Relaxed surfaces of FeCrO3 (R32)

Miller indices refer to the conventional cell with roughly a = 5.0 Å, c = 13.7 Å. A slab's termination, or an adsorbate's site, needn't be the most stable one. Unless it was free, the lattice is the bulk crystal's, which may come from another functional.

A (01-12) slab with OH added as an adsorbate (8 Cr, 8 Fe, 1 H and 25 O atoms, net moment 1 μB), relaxed in r2SCAN+U with the first 12 atoms held:
42
Lattice="5.0138 0 0 0 10.8186 0 0 0 20.23" pbc="T T F"
O 0.8 0.663 5.983
O 1.691 3.332 5.972
O 0.801 6.073 5.984
O 1.692 8.742 5.972
Cr 2.395 1.56 6.407
Fe 0.134 4.281 6.407
Cr 2.398 6.969 6.407
Fe 0.136 9.69 6.406
O 4.002 2.724 6.924
O 3.447 5.397 6.949
O 4.002 8.134 6.924
O 3.446 10.807 6.95
Fe 4.974 1.221 7.706
Cr 2.511 3.861 7.706
Fe 4.974 6.636 7.728
Cr 2.504 9.261 7.704
O 1.753 1.994 8.18
O 0.82 4.687 8.236
O 1.762 7.407 8.173
O 0.801 10.088 8.24
O 3.325 3.825 9.492
O 4.272 6.501 9.54
O 3.295 9.226 9.497
O 4.259 1.079 9.562
Fe 2.467 1.87 10.022
Cr 0.012 4.687 10.009
Fe 2.522 7.232 10
Cr 4.999 10.024 10.016
O 0.873 8.422 10.715
O 1.494 0.343 10.81
O 0.944 3.108 10.779
O 1.511 5.779 10.832
Cr 4.91 1.53 11.318
Fe 2.642 4.23 11.31
Fe 2.636 9.62 11.324
Cr 4.956 6.986 11.57
O 3.323 2.447 11.745
O 4.2 5.246 11.711
O 3.306 7.847 11.747
O 4.194 10.563 11.755
O 0.456 7.249 13.239
H 4.76 7.71 13.708

A (01-12) slab with O added as an adsorbate (8 Cr, 8 Fe and 25 O atoms, net moment 2 μB), relaxed in r2SCAN+U with the first 12 atoms held:
41
Lattice="5.0138 0 0 0 10.8186 0 0 0 20.23" pbc="T T F"
O 0.8 0.663 5.983
O 1.691 3.332 5.972
O 0.801 6.073 5.984
O 1.692 8.742 5.972
Cr 2.395 1.56 6.407
Fe 0.134 4.281 6.407
Cr 2.398 6.969 6.407
Fe 0.136 9.69 6.406
O 4.002 2.724 6.924
O 3.447 5.397 6.949
O 4.002 8.134 6.924
O 3.446 10.807 6.95
Fe 4.976 1.229 7.717
Cr 2.505 3.853 7.706
Fe 4.976 6.629 7.71
Cr 2.51 9.272 7.707
O 1.761 2.005 8.176
O 0.803 4.676 8.249
O 1.756 7.403 8.183
O 0.82 10.092 8.241
O 4.241 1.063 9.472
O 3.307 3.814 9.502
O 3.311 9.246 9.502
O 4.265 6.493 9.569
Fe 2.567 1.826 9.977
Cr 0.002 4.618 10.042
Fe 2.47 7.29 10.025
Cr 5.004 10.121 10.009
O 1.458 0.426 10.848
O 0.947 3.038 10.813
O 1.502 5.764 10.816
O 0.944 8.543 10.795
Fe 2.645 4.207 11.326
Cr 4.911 6.954 11.328
Fe 2.631 9.651 11.321
Cr 0.037 1.57 11.738
O 3.428 2.401 11.704
O 3.325 7.872 11.748
O 4.188 10.677 11.725
O 4.191 5.165 11.759
O 0.551 1.723 13.186

A (01-12) slab with O2H added as an adsorbate (8 Cr, 8 Fe, 1 H and 26 O atoms, net moment 1 μB), relaxed in r2SCAN+U with the first 12 atoms held:
43
Lattice="5.0138 0 0 0 10.8186 0 0 0 20.23" pbc="T T F"
O 0.8 0.663 5.983
O 1.691 3.332 5.972
O 0.801 6.073 5.984
O 1.692 8.742 5.972
Cr 2.395 1.56 6.407
Fe 0.134 4.281 6.407
Cr 2.398 6.969 6.407
Fe 0.136 9.69 6.406
O 4.002 2.724 6.924
O 3.447 5.397 6.949
O 4.002 8.134 6.924
O 3.446 10.807 6.95
Fe 4.973 1.223 7.712
Cr 2.509 3.858 7.714
Fe 4.973 6.627 7.723
Cr 2.504 9.267 7.708
O 1.754 1.995 8.182
O 0.813 4.679 8.243
O 1.761 7.402 8.158
O 0.799 10.103 8.231
O 3.319 3.82 9.509
O 3.287 9.237 9.504
O 4.253 1.077 9.581
O 4.286 6.485 9.553
Fe 2.46 1.879 10.036
Cr 0.012 4.666 10.035
Fe 2.519 7.243 9.965
Cr 4.993 10.033 9.99
O 0.915 8.444 10.602
O 1.494 0.347 10.817
O 0.939 3.09 10.8
O 1.517 5.779 10.807
Cr 4.91 1.517 11.339
Fe 2.671 4.239 11.345
Fe 2.578 9.597 11.388
Cr 4.98 7.009 11.475
O 3.369 7.825 11.69
O 3.321 2.428 11.758
O 4.224 5.218 11.769
O 4.221 10.492 11.797
H 0.193 9.395 12.732
O 0.784 7.541 12.994
O 0.998 8.935 13.132

A (01-12) slab with O2H added as an adsorbate (8 Cr, 8 Fe, 1 H and 26 O atoms, net moment 1 μB), relaxed in r2SCAN+U with the first 12 atoms held:
43
Lattice="5.0138 0 0 0 10.8186 0 0 0 20.23" pbc="T T F"
O 0.8 0.663 5.983
O 1.691 3.332 5.972
O 0.801 6.073 5.984
O 1.692 8.742 5.972
Cr 2.395 1.56 6.407
Fe 0.134 4.281 6.407
Cr 2.398 6.969 6.407
Fe 0.136 9.69 6.406
O 4.002 2.724 6.924
O 3.447 5.397 6.949
O 4.002 8.134 6.924
O 3.446 10.807 6.95
Fe 4.973 1.221 7.708
Cr 2.507 3.86 7.707
Fe 4.973 6.63 7.726
Cr 2.508 9.262 7.706
O 1.749 1.998 8.174
O 0.811 4.688 8.238
O 1.761 7.404 8.175
O 0.808 10.092 8.237
O 3.313 3.821 9.493
O 3.313 9.215 9.499
O 4.254 1.084 9.556
O 4.281 6.515 9.566
Fe 2.464 1.875 10.016
Cr 5.011 4.664 10.019
Fe 2.501 7.251 10.004
Cr 5.011 10.039 10.016
O 0.944 8.486 10.742
O 1.491 0.361 10.801
O 0.934 3.103 10.778
O 1.503 5.778 10.82
Cr 4.899 1.527 11.321
Fe 2.636 4.215 11.328
Fe 2.625 9.634 11.308
Cr 4.965 6.947 11.469
O 3.306 2.426 11.744
O 4.187 5.185 11.738
O 4.192 10.564 11.75
O 3.307 7.829 11.775
O 0.415 7.17 13.232
H 3.631 7.528 13.429
O 4.381 7.359 14.077

A (01-12) slab with O2H added as an adsorbate (8 Cr, 8 Fe, 1 H and 26 O atoms, net moment 1 μB), relaxed in r2SCAN+U with the first 12 atoms held:
43
Lattice="5.0138 0 0 0 10.8186 0 0 0 20.23" pbc="T T F"
O 0.8 0.663 5.983
O 1.691 3.332 5.972
O 0.801 6.073 5.984
O 1.692 8.742 5.972
Cr 2.395 1.56 6.407
Fe 0.134 4.281 6.407
Cr 2.398 6.969 6.407
Fe 0.136 9.69 6.406
O 4.002 2.724 6.924
O 3.447 5.397 6.949
O 4.002 8.134 6.924
O 3.446 10.807 6.95
Fe 4.972 1.22 7.713
Cr 2.504 3.861 7.707
Fe 4.966 6.621 7.743
Cr 2.512 9.265 7.702
O 1.747 2 8.171
O 0.802 4.685 8.232
O 1.754 7.41 8.163
O 0.812 10.086 8.241
O 3.307 3.822 9.501
O 3.323 9.203 9.514
O 4.25 1.074 9.557
O 4.305 6.53 9.599
Fe 2.53 7.255 9.937
Fe 2.465 1.908 10.012
Cr 5.008 4.664 10.019
Cr 0.008 10.028 10.031
O 1.526 5.768 10.708
O 1.488 0.382 10.789
O 0.932 3.102 10.776
O 1.007 8.498 10.796
Cr 4.892 1.533 11.323
Fe 2.594 9.685 11.295
Fe 2.651 4.228 11.361
Cr 0.102 6.89 11.611
O 3.301 2.425 11.745
O 4.187 10.558 11.744
O 4.226 5.152 11.772
O 3.324 7.788 11.785
H 2.726 7.357 12.459
O 1.297 6.635 13.036
O 0.266 7.512 13.35

A (01-12) slab with O2H added as an adsorbate (8 Cr, 8 Fe, 1 H and 26 O atoms, net moment 1 μB), relaxed in r2SCAN+U with the first 12 atoms held:
43
Lattice="5.0138 0 0 0 10.8186 0 0 0 20.23" pbc="T T F"
O 0.8 0.663 5.983
O 1.691 3.332 5.972
O 0.801 6.073 5.984
O 1.692 8.742 5.972
Cr 2.395 1.56 6.407
Fe 0.134 4.281 6.407
Cr 2.398 6.969 6.407
Fe 0.136 9.69 6.406
O 4.002 2.724 6.924
O 3.447 5.397 6.949
O 4.002 8.134 6.924
O 3.446 10.807 6.95
Fe 4.963 1.213 7.732
Cr 2.511 3.852 7.706
Fe 4.974 6.632 7.71
Cr 2.507 9.271 7.708
O 1.752 2 8.171
O 0.812 4.678 8.239
O 1.747 7.41 8.17
O 0.812 10.1 8.236
O 3.322 3.79 9.518
O 3.314 9.231 9.498
O 4.271 1.106 9.56
O 4.25 6.489 9.553
Fe 2.513 1.84 9.963
Cr 0.005 4.629 10.026
Fe 2.467 7.315 10.009
Cr 5.012 10.076 10.023
O 1.535 0.377 10.808
O 0.986 3.105 10.793
O 1.489 5.795 10.786
O 0.934 8.515 10.773
Fe 2.6 4.28 11.293
Cr 4.895 6.946 11.319
Fe 2.652 9.628 11.357
Cr 0.027 1.509 11.511
O 4.191 5.157 11.745
O 3.3 7.829 11.744
O 3.306 2.419 11.826
O 4.214 10.556 11.752
H 2.748 2.001 12.573
O 0.525 1.663 13.315
O 1.774 1.619 13.689

A (01-12) slab with O2H added as an adsorbate (8 Cr, 8 Fe, 1 H and 26 O atoms, net moment 1 μB), relaxed in r2SCAN+U with the first 12 atoms held:
43
Lattice="5.0138 0 0 0 10.8186 0 0 0 20.23" pbc="T T F"
O 0.8 0.663 5.983
O 1.691 3.332 5.972
O 0.801 6.073 5.984
O 1.692 8.742 5.972
Cr 2.395 1.56 6.407
Fe 0.134 4.281 6.407
Cr 2.398 6.969 6.407
Fe 0.136 9.69 6.406
O 4.002 2.724 6.924
O 3.447 5.397 6.949
O 4.002 8.134 6.924
O 3.446 10.807 6.95
Fe 4.974 1.221 7.71
Cr 2.504 3.859 7.707
Fe 4.969 6.624 7.74
Cr 2.51 9.265 7.701
O 1.75 1.999 8.174
O 0.8 4.685 8.236
O 1.755 7.407 8.161
O 0.812 10.092 8.236
O 3.31 3.821 9.496
O 3.322 9.208 9.499
O 4.258 1.078 9.557
O 4.3 6.524 9.61
Fe 2.467 1.874 10.018
Cr 5.007 4.658 10.022
Fe 2.524 7.261 9.957
Cr 0.007 10.028 10.02
O 1.496 5.767 10.721
O 0.979 8.482 10.742
O 1.497 0.358 10.801
O 0.941 3.099 10.781
Cr 4.904 1.521 11.323
Fe 2.651 4.216 11.331
Fe 2.624 9.631 11.311
Cr 0.025 6.93 11.564
O 3.312 2.423 11.74
O 4.193 10.551 11.742
O 4.218 5.165 11.78
O 3.266 7.763 11.776
H 2.225 7.241 12.603
O 1.341 6.76 13.025
O 0.347 7.728 13.237

A (01-12) slab with OH added as an adsorbate (8 Cr, 8 Fe, 1 H and 25 O atoms, net moment 1 μB), relaxed in r2SCAN+U with the first 12 atoms held:
42
Lattice="5.0138 0 0 0 10.8186 0 0 0 20.23" pbc="T T F"
O 0.8 0.663 5.983
O 1.691 3.332 5.972
O 0.801 6.073 5.984
O 1.692 8.742 5.972
Cr 2.395 1.56 6.407
Fe 0.134 4.281 6.407
Cr 2.398 6.969 6.407
Fe 0.136 9.69 6.406
O 4.002 2.724 6.924
O 3.447 5.397 6.949
O 4.002 8.134 6.924
O 3.446 10.807 6.95
Fe 4.977 1.24 7.71
Cr 2.505 3.86 7.715
Fe 4.982 6.62 7.731
Cr 2.531 9.265 7.719
O 1.749 1.995 8.171
O 0.806 4.688 8.236
O 1.762 7.419 8.173
O 0.84 10.076 8.236
O 3.405 9.196 9.348
O 4.242 1.054 9.531
O 3.311 3.805 9.485
O 4.243 6.509 9.558
Fe 2.433 1.809 10.04
Cr 5.002 4.639 10.023
Cr 4.936 10 9.994
Fe 2.449 7.341 10.071
O 0.912 8.517 10.741
O 1.435 0.311 10.76
O 0.92 3.077 10.767
O 1.485 5.778 10.802
Cr 4.88 1.491 11.309
Fe 2.622 4.204 11.305
Cr 4.891 6.934 11.331
O 3.284 2.395 11.722
O 4.181 5.155 11.745
O 3.306 7.858 11.721
O 4.146 10.53 11.676
Fe 2.428 9.655 11.863
H 0.667 9.949 13.446
O 1.623 9.826 13.485

A (01-12) slab with OH added as an adsorbate (8 Cr, 8 Fe, 1 H and 25 O atoms, net moment 1 μB), relaxed in r2SCAN+U with the first 12 atoms held:
42
Lattice="5.0138 0 0 0 10.8186 0 0 0 20.23" pbc="T T F"
O 0.8 0.663 5.983
O 1.691 3.332 5.972
O 0.801 6.073 5.984
O 1.692 8.742 5.972
Cr 2.395 1.56 6.407
Fe 0.134 4.281 6.407
Cr 2.398 6.969 6.407
Fe 0.136 9.69 6.406
O 4.002 2.724 6.924
O 3.447 5.397 6.949
O 4.002 8.134 6.924
O 3.446 10.807 6.95
Fe 4.977 1.227 7.715
Cr 2.511 3.858 7.711
Fe 4.976 6.63 7.718
Cr 2.518 9.269 7.719
O 1.753 1.996 8.176
O 0.813 4.69 8.232
O 1.751 7.413 8.168
O 0.817 10.075 8.241
O 3.345 9.187 9.407
O 4.25 1.066 9.548
O 3.332 3.824 9.48
O 4.256 6.509 9.566
Fe 2.452 1.816 10.036
Cr 0.014 4.651 10.01
Fe 2.462 7.397 10.034
Cr 4.949 10.008 10.016
O 1.456 0.333 10.778
O 0.945 3.099 10.766
O 1.511 5.803 10.799
O 0.909 8.484 10.788
Cr 4.9 1.508 11.32
Fe 2.638 4.225 11.288
Cr 4.876 6.939 11.332
O 3.306 2.434 11.721
O 4.216 5.178 11.745
O 3.371 7.854 11.732
O 4.163 10.558 11.72
Fe 2.453 9.698 11.844
H 0.671 9.929 13.39
O 1.628 9.822 13.46

A (01-12) slab with O added as an adsorbate (8 Cr, 8 Fe and 25 O atoms, net moment 4 μB), relaxed in r2SCAN+U with the first 12 atoms held:
41
Lattice="5.0138 0 0 0 10.8186 0 0 0 20.23" pbc="T T F"
O 0.8 0.663 5.983
O 1.691 3.332 5.972
O 0.801 6.073 5.984
O 1.692 8.742 5.972
Cr 2.395 1.56 6.407
Fe 0.134 4.281 6.407
Cr 2.398 6.969 6.407
Fe 0.136 9.69 6.406
O 4.002 2.724 6.924
O 3.447 5.397 6.949
O 4.002 8.134 6.924
O 3.446 10.807 6.95
Fe 4.981 1.225 7.716
Cr 2.508 3.854 7.72
Fe 4.967 6.62 7.699
Cr 2.509 9.271 7.706
O 1.756 1.994 8.171
O 0.793 4.682 8.228
O 1.743 7.412 8.168
O 0.806 10.081 8.245
O 3.271 3.828 9.53
O 3.307 9.239 9.502
O 4.288 1.084 9.575
O 4.242 6.517 9.562
Fe 2.506 1.965 10.024
Cr 4.99 4.62 9.995
Fe 2.426 7.259 9.99
Cr 0.005 10.05 10.036
O 1.507 0.378 10.798
O 0.956 3.118 10.768
O 1.473 5.793 10.766
O 0.955 8.452 10.83
Fe 2.612 9.68 11.296
Cr 4.92 1.548 11.354
Cr 4.824 6.849 11.354
Fe 2.49 4.191 11.559
O 3.327 2.464 11.732
O 4.206 5.204 11.718
O 3.411 7.826 11.716
O 4.192 10.567 11.759
O 1.933 4.39 13.044

A (01-12) slab with O added as an adsorbate (8 Cr, 8 Fe and 25 O atoms, net moment 2 μB), relaxed in r2SCAN+U with the first 12 atoms held:
41
Lattice="5.0138 0 0 0 10.8186 0 0 0 20.23" pbc="T T F"
O 0.8 0.663 5.983
O 1.691 3.332 5.972
O 0.801 6.073 5.984
O 1.692 8.742 5.972
Cr 2.395 1.56 6.407
Fe 0.134 4.281 6.407
Cr 2.398 6.969 6.407
Fe 0.136 9.69 6.406
O 4.002 2.724 6.924
O 3.447 5.397 6.949
O 4.002 8.134 6.924
O 3.446 10.807 6.95
Fe 4.977 1.223 7.722
Cr 2.51 3.852 7.722
Fe 4.968 6.622 7.699
Cr 2.506 9.272 7.705
O 1.755 1.995 8.17
O 0.794 4.681 8.226
O 1.744 7.409 8.167
O 0.804 10.081 8.244
O 3.273 3.837 9.544
O 3.3 9.23 9.5
O 4.261 1.068 9.571
O 4.256 6.518 9.565
Fe 2.479 1.981 10.036
Cr 5.003 4.615 9.992
Fe 2.44 7.262 9.985
Cr 5.006 10.047 10.033
O 0.912 3.079 10.73
O 1.492 0.369 10.8
O 1.501 5.783 10.765
O 0.952 8.444 10.827
Cr 4.905 1.543 11.337
Cr 4.841 6.881 11.347
Fe 2.606 9.677 11.299
Fe 2.554 4.248 11.612
O 4.265 5.206 11.735
O 3.398 7.82 11.717
O 3.31 2.445 11.754
O 4.184 10.553 11.759
O 1.985 4.422 13.108

A (01-12) slab with O2H added as an adsorbate (8 Cr, 8 Fe, 1 H and 26 O atoms, net moment 1 μB), relaxed in r2SCAN+U with the first 12 atoms held:
43
Lattice="5.0138 0 0 0 10.8186 0 0 0 20.23" pbc="T T F"
O 0.8 0.663 5.983
O 1.691 3.332 5.972
O 0.801 6.073 5.984
O 1.692 8.742 5.972
Cr 2.395 1.56 6.407
Fe 0.134 4.281 6.407
Cr 2.398 6.969 6.407
Fe 0.136 9.69 6.406
O 4.002 2.724 6.924
O 3.447 5.397 6.949
O 4.002 8.134 6.924
O 3.446 10.807 6.95
Fe 4.981 1.215 7.713
Cr 2.509 3.859 7.72
Fe 4.975 6.64 7.707
Cr 2.516 9.264 7.713
O 1.758 1.998 8.166
O 1.757 7.402 8.177
O 0.822 10.091 8.232
O 0.772 4.677 8.256
O 3.285 3.786 9.516
O 4.259 6.49 9.539
O 3.347 9.222 9.49
O 4.297 1.067 9.553
Fe 2.583 1.871 9.955
Cr 4.971 4.588 10.024
Fe 2.467 7.246 10.029
Cr 0.038 10.055 10.025
O 0.84 3.103 10.604
O 1.556 0.381 10.782
O 1.471 5.747 10.798
O 0.965 8.498 10.775
Cr 4.919 6.931 11.302
Fe 2.695 9.628 11.315
Cr 5.008 1.546 11.39
Fe 2.502 4.181 11.566
O 3.324 2.365 11.743
O 4.173 5.132 11.655
O 3.324 7.819 11.736
O 4.26 10.572 11.767
H 2.115 1.92 12.685
O 1.176 2.155 13.006
O 1.327 3.582 13.057

A (01-12) slab with O2H added as an adsorbate (8 Cr, 8 Fe, 1 H and 26 O atoms, net moment 1 μB), relaxed in r2SCAN+U with the first 12 atoms held:
43
Lattice="5.0138 0 0 0 10.8186 0 0 0 20.23" pbc="T T F"
O 0.8 0.663 5.983
O 1.691 3.332 5.972
O 0.801 6.073 5.984
O 1.692 8.742 5.972
Cr 2.395 1.56 6.407
Fe 0.134 4.281 6.407
Cr 2.398 6.969 6.407
Fe 0.136 9.69 6.406
O 4.002 2.724 6.924
O 3.447 5.397 6.949
O 4.002 8.134 6.924
O 3.446 10.807 6.95
Fe 4.98 1.206 7.736
Cr 2.527 3.859 7.709
Fe 4.978 6.652 7.714
Cr 2.509 9.267 7.723
O 1.766 2.007 8.162
O 0.834 4.684 8.238
O 1.751 7.402 8.18
O 0.81 10.093 8.24
O 3.397 3.794 9.337
O 4.22 6.467 9.535
O 3.316 9.221 9.502
O 4.28 1.091 9.561
Fe 2.502 1.866 10.015
Cr 4.915 4.598 9.982
Cr 0.002 10.06 10.041
Fe 2.396 7.224 10.07
O 0.945 3.115 10.633
O 1.521 0.364 10.801
O 1.393 5.721 10.824
O 0.903 8.473 10.779
Cr 4.836 6.892 11.316
Fe 2.661 9.638 11.321
Cr 4.98 1.591 11.391
O 3.325 2.431 11.677
O 4.049 5.11 11.656
Fe 2.387 4.133 11.777
O 3.259 7.814 11.752
O 4.218 10.588 11.768
O 0.758 2.324 13.225
O 1.358 3.658 13.333
H 0.004 2.451 13.817

A (01-12) slab with O2H added as an adsorbate (8 Cr, 8 Fe, 1 H and 26 O atoms, net moment 3 μB), relaxed in r2SCAN+U with the first 12 atoms held:
43
Lattice="5.0138 0 0 0 10.8186 0 0 0 20.23" pbc="T T F"
O 0.8 0.663 5.983
O 1.691 3.332 5.972
O 0.801 6.073 5.984
O 1.692 8.742 5.972
Cr 2.395 1.56 6.407
Fe 0.134 4.281 6.407
Cr 2.398 6.969 6.407
Fe 0.136 9.69 6.406
O 4.002 2.724 6.924
O 3.447 5.397 6.949
O 4.002 8.134 6.924
O 3.446 10.807 6.95
Fe 4.976 1.22 7.707
Cr 2.506 3.858 7.715
Fe 4.975 6.628 7.706
Cr 2.507 9.267 7.71
O 1.752 1.995 8.17
O 0.798 4.678 8.23
O 1.752 7.408 8.176
O 0.806 10.09 8.243
O 3.282 3.819 9.526
O 3.311 9.236 9.497
O 4.284 1.104 9.566
O 4.256 6.499 9.555
Fe 2.492 1.905 10.001
Cr 5.001 4.624 10.004
Fe 2.458 7.261 10.021
Cr 0.001 10.057 10.033
O 1.499 0.379 10.814
O 0.98 3.117 10.774
O 1.495 5.744 10.78
O 0.932 8.483 10.801
Cr 4.923 1.552 11.336
Cr 4.88 6.905 11.329
Fe 2.636 9.635 11.32
Fe 2.563 4.198 11.43
O 3.299 2.486 11.729
O 4.138 5.108 11.719
O 3.32 7.83 11.736
O 4.186 10.603 11.756
O 1.978 4.48 13.124
H 3.665 4.699 13.894
O 2.917 4.101 14.083

A (01-12) slab with O2H added as an adsorbate (8 Cr, 8 Fe, 1 H and 26 O atoms, net moment 3 μB), relaxed in r2SCAN+U with the first 12 atoms held:
43
Lattice="5.0138 0 0 0 10.8186 0 0 0 20.23" pbc="T T F"
O 0.8 0.663 5.983
O 1.691 3.332 5.972
O 0.801 6.073 5.984
O 1.692 8.742 5.972
Cr 2.395 1.56 6.407
Fe 0.134 4.281 6.407
Cr 2.398 6.969 6.407
Fe 0.136 9.69 6.406
O 4.002 2.724 6.924
O 3.447 5.397 6.949
O 4.002 8.134 6.924
O 3.446 10.807 6.95
Fe 4.979 1.221 7.708
Cr 2.505 3.855 7.712
Fe 4.976 6.63 7.707
Cr 2.507 9.268 7.71
O 1.755 1.993 8.174
O 0.795 4.678 8.229
O 1.753 7.408 8.176
O 0.807 10.089 8.243
O 3.277 3.809 9.518
O 3.314 9.236 9.498
O 4.288 1.103 9.567
O 4.263 6.504 9.563
Fe 2.505 1.906 10.015
Cr 4.982 4.625 9.989
Fe 2.47 7.268 10.018
Cr 0.007 10.055 10.034
O 1.504 0.378 10.814
O 0.977 3.131 10.767
O 1.489 5.747 10.757
O 0.941 8.481 10.803
Cr 4.924 1.55 11.339
Cr 4.901 6.906 11.348
Fe 2.641 9.634 11.328
Fe 2.527 4.221 11.424
O 3.303 2.482 11.745
O 4.112 5.101 11.714
O 3.332 7.83 11.732
O 4.194 10.604 11.757
H 0.143 4.943 13.141
O 1.916 4.323 13.17
O 0.996 5.314 13.48

A (01-12) slab with O2H added as an adsorbate (8 Cr, 8 Fe, 1 H and 26 O atoms, net moment 1 μB), relaxed in r2SCAN+U with the first 12 atoms held:
43
Lattice="5.0138 0 0 0 10.8186 0 0 0 20.23" pbc="T T F"
O 0.8 0.663 5.983
O 1.691 3.332 5.972
O 0.801 6.073 5.984
O 1.692 8.742 5.972
Cr 2.395 1.56 6.407
Fe 0.134 4.281 6.407
Cr 2.398 6.969 6.407
Fe 0.136 9.69 6.406
O 4.002 2.724 6.924
O 3.447 5.397 6.949
O 4.002 8.134 6.924
O 3.446 10.807 6.95
Fe 4.978 1.206 7.739
Cr 2.527 3.858 7.71
Fe 4.978 6.653 7.713
Cr 2.509 9.268 7.721
O 1.765 2.006 8.161
O 0.834 4.684 8.239
O 1.751 7.403 8.178
O 0.811 10.096 8.241
O 3.399 3.794 9.352
O 4.225 6.467 9.532
O 3.319 9.221 9.498
O 4.268 1.093 9.564
Fe 2.507 1.875 10.009
Cr 4.916 4.592 9.98
Cr 0 10.062 10.04
Fe 2.401 7.222 10.062
O 0.938 3.107 10.609
O 1.521 0.37 10.808
O 1.399 5.721 10.819
O 0.909 8.477 10.775
Cr 4.843 6.893 11.314
Fe 2.661 9.624 11.319
Cr 4.99 1.58 11.411
O 4.067 5.114 11.648
O 3.308 2.412 11.722
O 3.262 7.806 11.744
Fe 2.391 4.164 11.773
O 4.215 10.578 11.765
H 2.008 1.852 12.857
O 1.09 2.143 13.102
O 1.333 3.568 13.269

A (01-12) slab (8 Cr, 8 Fe and 24 O atoms), relaxed in r2SCAN+U with the first 12 atoms held:
40
Lattice="5.0138 0 0 0 10.8186 0 0 0 20.23" pbc="T T F"
O 0.8 0.663 5.983
O 1.691 3.332 5.972
O 0.801 6.073 5.984
O 1.692 8.742 5.972
Cr 2.395 1.56 6.407
Fe 0.134 4.281 6.407
Cr 2.398 6.969 6.407
Fe 0.136 9.69 6.406
O 4.002 2.724 6.924
O 3.447 5.397 6.949
O 4.002 8.134 6.924
O 3.446 10.807 6.95
Fe 4.973 1.22 7.709
Cr 2.506 3.857 7.707
Fe 4.975 6.63 7.709
Cr 2.507 9.266 7.708
O 1.751 1.998 8.175
O 0.809 4.684 8.238
O 1.752 7.408 8.174
O 0.809 10.094 8.238
O 3.315 3.813 9.492
O 3.315 9.222 9.492
O 4.258 1.089 9.556
O 4.258 6.498 9.555
Fe 2.468 1.868 10.02
Cr 0 4.64 10.022
Fe 2.468 7.276 10.022
Cr 0 10.049 10.022
O 1.495 0.365 10.807
O 0.939 3.1 10.78
O 1.495 5.773 10.807
O 0.939 8.509 10.78
Cr 4.903 1.527 11.324
Fe 2.641 4.217 11.323
Cr 4.903 6.937 11.323
Fe 2.641 9.626 11.323
O 3.307 2.424 11.747
O 3.307 7.835 11.747
O 4.198 5.166 11.758
O 4.199 10.573 11.758
